Relaxed structures: I4/mmm Sr2TiO4(001) on Cmcm BaZnOS(010)

3 cells of Sr2TiO4(001) on 2 of BaZnOS(010), with [010] along [100]; the film is strained by +4.7% and +1.3% in the plane and −1.7% along its normal. The learned potential PET-MAD placed the film on the substrate, for up to three pairs of terminations. DFT then relaxed up to 6 Å on each side of the interface, with the rest of the substrate held and the rest of the film rigid, and the same atoms of each slab alone.

The interface (12 Ba, 48 O, 12 S, 18 Sr, 9 Ti and 12 Zn atoms), relaxed in r2SCAN+rVV10:
111
Lattice="3.932 0 0 0 12.1887 0 0 0 50.4" pbc="T T F"
S 1.965 1.525 6.925
S 1.965 7.619 6.925
Zn 3.93 1.521 8.093
Ba 1.967 4.568 8.093
Zn 3.93 7.616 8.093
Ba 1.967 10.662 8.093
O 3.928 3.073 9.387
O 3.929 6.058 9.376
O 3.928 9.168 9.387
O 3.929 12.152 9.376
Ba 1.97 1.526 10.731
Zn 0 4.57 10.675
Ba 1.97 7.62 10.731
Zn 0 10.664 10.675
S 1.966 4.571 11.87
S 1.966 10.665 11.87
S 0 1.524 13.322
S 0 7.618 13.322
Ba 0 4.571 14.434
Ba 0 10.665 14.434
Zn 1.966 1.524 14.542
Zn 1.966 7.618 14.542
O 1.966 0 15.806
O 1.966 3.047 15.806
O 1.966 6.094 15.806
O 1.966 9.142 15.806
Zn 1.966 4.571 17.069
Zn 1.966 10.665 17.069
Ba 0 1.524 17.177
Ba 0 7.618 17.177
S 0 4.571 18.289
S 0 10.665 18.289
S 1.976 1.545 19.724
S 1.975 7.602 19.732
Ba 1.971 10.667 20.835
Zn 0.009 1.553 20.928
Ba 1.997 4.576 20.902
Zn 0.008 7.594 20.942
O 0.005 0.044 22.187
O 0.003 9.1 22.204
O 0.036 3.018 22.256
O 0.036 6.132 22.27
Zn 0 10.671 23.416
Zn 0.057 4.572 23.547
Ba 1.949 1.503 23.56
Ba 1.946 7.651 23.585
S 1.968 10.689 24.52
S 2.038 4.559 24.717
O 0.423 0.827 27.166
O 0.418 8.428 27.158
O 0.349 4.57 27.405
Sr 2.408 10.36 27.385
Sr 2.4 2.539 27.477
Sr 2.375 6.32 27.483
Ti 0.43 0.378 29.027
O 0.431 10.648 28.954
O 2.39 0.434 29.077
Ti 0.425 8.429 29.141
O 2.386 8.546 29.132
O 0.419 6.567 29.245
O 0.417 2.506 29.293
Ti 0.423 4.394 29.283
O 2.358 4.474 29.288
Sr 2.389 10.577 30.909
Sr 2.392 2.308 30.967
Sr 2.385 6.466 30.988
O 0.423 0.399 31.07
O 0.419 8.7 31.078
O 0.375 4.639 31.209
O 2.383 2.457 33.386
O 2.383 6.52 33.386
O 2.383 10.582 33.386
Sr 0.417 0.425 33.566
Sr 0.417 4.487 33.566
Sr 0.417 8.55 33.566
O 2.383 0.425 35.345
O 0.417 2.456 35.344
Ti 2.383 2.456 35.345
O 2.383 4.488 35.345
O 0.417 6.519 35.344
Ti 2.383 6.519 35.345
O 2.383 8.551 35.345
O 0.417 10.582 35.344
Ti 2.383 10.582 35.345
Sr 0.417 0.425 37.124
Sr 0.417 4.487 37.124
Sr 0.417 8.55 37.124
O 2.383 2.457 37.303
O 2.383 6.519 37.303
O 2.383 10.582 37.303
O 0.406 0.426 39.571
O 0.406 4.489 39.571
O 0.406 8.552 39.571
Sr 2.388 2.458 39.745
Sr 2.388 6.521 39.745
Sr 2.388 10.584 39.745
O 2.378 0.426 41.537
O 0.42 2.454 41.548
O 2.378 4.489 41.537
O 0.42 6.517 41.548
O 2.378 8.552 41.537
O 0.42 10.58 41.548
Ti 0.429 0.434 41.555
Ti 0.429 4.497 41.555
Ti 0.429 8.56 41.555
Sr 2.395 2.461 43.26
Sr 2.395 6.524 43.26
Sr 2.395 10.587 43.26
O 0.401 0.422 43.458
O 0.401 4.485 43.458
O 0.401 8.547 43.458

The strained slab of I4/mmm Sr2TiO4(001) alone (36 O, 18 Sr and 9 Ti atoms), relaxed in r2SCAN+rVV10:
63
Lattice="3.932 0 0 0 12.1887 0 0 0 30.24" pbc="T T F"
O 0.465 0.566 7.02
O 0.464 4.629 7.019
O 0.464 8.693 7.019
Sr 2.432 2.324 7.205
Sr 2.432 6.386 7.205
Sr 2.432 10.45 7.205
Ti 0.466 0.341 8.922
O 2.431 0.432 8.934
O 0.465 2.517 8.928
Ti 0.466 4.404 8.922
O 2.431 4.495 8.934
O 0.465 6.58 8.928
Ti 0.466 8.468 8.921
O 2.431 8.557 8.934
O 0.465 10.643 8.929
Sr 2.432 2.398 10.728
Sr 2.432 6.462 10.728
Sr 2.432 10.524 10.729
O 0.465 0.52 10.893
O 0.464 4.583 10.893
O 0.464 8.646 10.893
O 2.432 2.464 13.156
O 2.432 6.527 13.156
O 2.432 10.59 13.156
Sr 0.467 0.432 13.336
Sr 0.467 4.495 13.336
Sr 0.467 8.558 13.336
O 2.433 0.432 15.115
O 0.466 2.463 15.114
Ti 2.433 2.463 15.115
O 2.433 4.495 15.115
O 0.466 6.526 15.114
Ti 2.433 6.526 15.115
O 2.433 8.558 15.115
O 0.466 10.589 15.114
Ti 2.433 10.589 15.115
Sr 0.467 0.432 16.894
Sr 0.467 4.495 16.894
Sr 0.467 8.558 16.894
O 2.433 2.464 17.073
O 2.433 6.527 17.073
O 2.433 10.59 17.073
O 0.456 0.433 19.341
O 0.456 4.496 19.341
O 0.456 8.559 19.341
Sr 2.437 2.466 19.515
Sr 2.437 6.528 19.515
Sr 2.437 10.591 19.515
Ti 0.478 0.441 21.325
O 2.428 0.434 21.307
O 0.47 2.462 21.318
Ti 0.478 4.504 21.325
O 2.428 4.497 21.307
O 0.47 6.524 21.318
Ti 0.478 8.567 21.325
O 2.428 8.559 21.307
O 0.47 10.587 21.318
Sr 2.444 2.469 23.03
Sr 2.444 6.531 23.03
Sr 2.444 10.594 23.03
O 0.451 0.429 23.227
O 0.451 4.492 23.227
O 0.451 8.555 23.227
